Relaxed crystal structures

K2CuCoF6 (P42/mcm), relaxed in r2SCAN+U:
{"group": "P4_2/mcm", "cell": {"a": 5.647, "c": 8.281}, "sites": [["Cu", "2a", 0, 0, 0], ["Co", "2c", 0.5, 0.5, 0], ["K", "4e", 0, 0.5, 0.25], ["F", "2b", 0, 0, 0.25], ["F", "2d", 0.5, 0.5, 0.25], ["F", "4i", 0.2561, 0.2561, 0], ["F", "4j", 0.2417, 0.2417, 0.5]]}

LiCoMnF6 (P42nm), relaxed in r2SCAN+U:
{"group": "P4_2nm", "cell": {"a": 4.752, "c": 8.963}, "sites": [["Li", "2a", 0, 0, 0.022], ["Mn", "2a", 0, 0, 0.3602], ["Co", "2a", 0, 0, 0.7003], ["F", "4c", 0.3129, 0.3129, 0.0173], ["F", "4c", 0.3052, 0.3052, 0.365], ["F", "4c", 0.3112, 0.3112, 0.7039]]}
